Relaxed surfaces of Mo2NiP (C2/m)

Miller indices refer to the conventional cell with roughly a = 11.3 Å, b = 8.5 Å, c = 4.8 Å, beta = 113.4°. A slab's termination, or an adsorbate's site, needn't be the most stable one. Unless it was free, the lattice is the bulk crystal's, which may come from another functional.

A (110) slab with H added as an adsorbate (1 H, 32 Mo, 16 Ni and 16 P atoms), relaxed in RPBE with the first 45 atoms held:
65
Lattice="7.1264 0 0 -3.0852 9.1196 0 0 0 27.8237" pbc="T T F"
Mo 1.819 1.533 6.285
P -0.473 2.069 6.967
P -1.947 6.604 7.104
P 3.068 3.362 7.232
Mo 5.363 4.162 7.25
Mo 3.815 8.737 7.181
Mo 4.315 1.174 7.33
Ni -0.634 8.419 7.295
Ni 0.902 3.924 7.424
Mo 2.837 5.781 7.443
P 1.507 7.848 7.462
Mo 1.65 1.606 8.757
Mo 0.12 6.157 8.756
Mo 6.256 0.899 9.35
Ni 4.154 2.778 9.297
Ni -2.055 8.124 9.323
Ni -0.532 3.557 9.399
Mo 4.67 5.475 9.388
Ni 2.653 7.334 9.419
Mo 3.562 0.051 9.807
Mo 1.997 4.614 9.812
P -0.972 7.254 10.994
P 0.606 2.717 11.068
Ni 2.713 2.16 11.337
P 4.04 3.997 11.278
P 2.508 8.563 11.288
Ni 1.12 6.718 11.353
Mo 0.844 0.284 11.605
Mo 5.368 1.958 11.734
Mo -0.719 4.826 11.657
Mo 3.797 6.49 11.805
Mo 3.572 0.015 12.654
Mo 2.011 4.545 12.67
Mo -1.298 7.189 13.519
Mo 0.216 2.602 13.59
Mo 4.74 4.276 13.719
Mo 3.217 8.854 13.667
P 1.544 0.563 14.046
Ni 2.871 2.399 13.987
P -0.009 5.117 14.035
Ni 1.379 6.962 13.971
P 4.978 1.843 14.255
P 3.471 6.425 14.33
Mo 2.022 4.509 15.517
Mo 0.502 9.066 15.511
Ni 6.101 0.997 15.945
Ni -0.15 6.339 15.915
Mo -2.177 8.207 15.934
Ni 1.439 1.771 16.025
Mo -0.657 3.664 15.955
Ni 4.556 5.562 16.007
Mo 3.94 2.967 16.568
Mo 2.363 7.522 16.574
Ni 4.638 0.636 17.918
P 0.935 5.831 17.882
Mo -0.352 7.915 17.875
Mo 1.265 3.377 17.986
Ni 3.07 5.264 17.999
Mo 0.262 0.403 18.077
P 2.519 1.246 18.222
P 6.067 2.441 18.186
Mo -1.389 4.943 18.209
P 4.42 7.079 18.184
Mo 3.91 3.119 19.081
H 4.98 4.458 19.883

A (110) slab with H added as an adsorbate (1 H, 32 Mo, 16 Ni and 16 P atoms), relaxed in RPBE with the first 45 atoms held:
65
Lattice="7.1264 0 0 -3.0852 9.1196 0 0 0 27.8237" pbc="T T F"
Mo 1.819 1.533 6.285
P -0.473 2.069 6.967
P -1.947 6.604 7.104
P 3.068 3.362 7.232
Mo 5.363 4.162 7.25
Mo 3.815 8.737 7.181
Mo 4.315 1.174 7.33
Ni -0.634 8.419 7.295
Ni 0.902 3.924 7.424
Mo 2.837 5.781 7.443
P 1.507 7.848 7.462
Mo 1.65 1.606 8.757
Mo 0.12 6.157 8.756
Mo 6.256 0.899 9.35
Ni 4.154 2.778 9.297
Ni -2.055 8.124 9.323
Ni -0.532 3.557 9.399
Mo 4.67 5.475 9.388
Ni 2.653 7.334 9.419
Mo 3.562 0.051 9.807
Mo 1.997 4.614 9.812
P -0.972 7.254 10.994
P 0.606 2.717 11.068
Ni 2.713 2.16 11.337
P 4.04 3.997 11.278
P 2.508 8.563 11.288
Ni 1.12 6.718 11.353
Mo 0.844 0.284 11.605
Mo 5.368 1.958 11.734
Mo -0.719 4.826 11.657
Mo 3.797 6.49 11.805
Mo 3.572 0.015 12.654
Mo 2.011 4.545 12.67
Mo -1.298 7.189 13.519
Mo 0.216 2.602 13.59
Mo 4.74 4.276 13.719
Mo 3.217 8.854 13.667
P 1.544 0.563 14.046
Ni 2.871 2.399 13.987
P -0.009 5.117 14.035
Ni 1.379 6.962 13.971
P 4.978 1.843 14.255
P 3.471 6.425 14.33
Mo 2.022 4.509 15.517
Mo 0.502 9.066 15.511
Ni 6.119 1.008 15.93
Ni -0.157 6.343 15.898
Mo -2.174 8.205 15.93
Ni 1.427 1.797 16.022
Mo -0.673 3.665 15.98
Ni 4.551 5.554 15.997
Mo 3.926 2.952 16.558
Mo 2.385 7.512 16.571
P 1.007 5.782 17.813
Ni 4.718 0.618 17.923
Mo -0.288 7.866 17.884
P 2.548 1.154 17.983
Ni 3.162 5.24 18.022
Mo 0.24 0.351 18.065
Mo 1.308 3.34 18.062
Mo -1.309 4.908 18.135
P 4.483 7.046 18.214
P 6.074 2.465 18.333
Mo 3.723 2.987 19.078
H 2.046 3.372 19.835

A (110) slab (32 Mo, 16 Ni and 16 P atoms), relaxed in RPBE with the first 45 atoms held:
64
Lattice="7.1264 0 0 -3.0852 9.1196 0 0 0 27.8237" pbc="T T F"
Mo 1.819 1.533 6.285
P -0.473 2.069 6.967
P -1.947 6.604 7.104
P 3.068 3.362 7.232
Mo 5.363 4.162 7.25
Mo 3.815 8.737 7.181
Mo 4.315 1.174 7.33
Ni -0.634 8.419 7.295
Ni 0.902 3.924 7.424
Mo 2.837 5.781 7.443
P 1.507 7.848 7.462
Mo 1.65 1.606 8.757
Mo 0.12 6.157 8.756
Mo 6.256 0.899 9.35
Ni 4.154 2.778 9.297
Ni -2.055 8.124 9.323
Ni -0.532 3.557 9.399
Mo 4.67 5.475 9.388
Ni 2.653 7.334 9.419
Mo 3.562 0.051 9.807
Mo 1.997 4.614 9.812
P -0.972 7.254 10.994
P 0.606 2.717 11.068
Ni 2.713 2.16 11.337
P 4.04 3.997 11.278
P 2.508 8.563 11.288
Ni 1.12 6.718 11.353
Mo 0.844 0.284 11.605
Mo 5.368 1.958 11.734
Mo -0.719 4.826 11.657
Mo 3.797 6.49 11.805
Mo 3.572 0.015 12.654
Mo 2.011 4.545 12.67
Mo -1.298 7.189 13.519
Mo 0.216 2.602 13.59
Mo 4.74 4.276 13.719
Mo 3.217 8.854 13.667
P 1.544 0.563 14.046
Ni 2.871 2.399 13.987
P -0.009 5.117 14.035
Ni 1.379 6.962 13.971
P 4.978 1.843 14.255
P 3.471 6.425 14.33
Mo 2.022 4.509 15.517
Mo 0.502 9.066 15.511
Ni 6.118 1.009 15.927
Ni -0.154 6.346 15.906
Mo -2.173 8.205 15.933
Ni 1.433 1.783 16.027
Mo -0.674 3.661 15.971
Ni 4.555 5.558 16
Mo 3.934 2.953 16.566
Mo 2.382 7.523 16.567
Ni 4.683 0.634 17.898
P 0.996 5.832 17.859
Mo -0.333 7.898 17.882
Mo 1.272 3.387 17.991
Ni 3.136 5.258 18.027
Mo 0.225 0.396 18.074
P 2.517 1.197 18.091
Mo -1.311 4.943 18.142
P 4.451 7.073 18.221
P 6.059 2.489 18.347
Mo 3.768 3.024 19.036
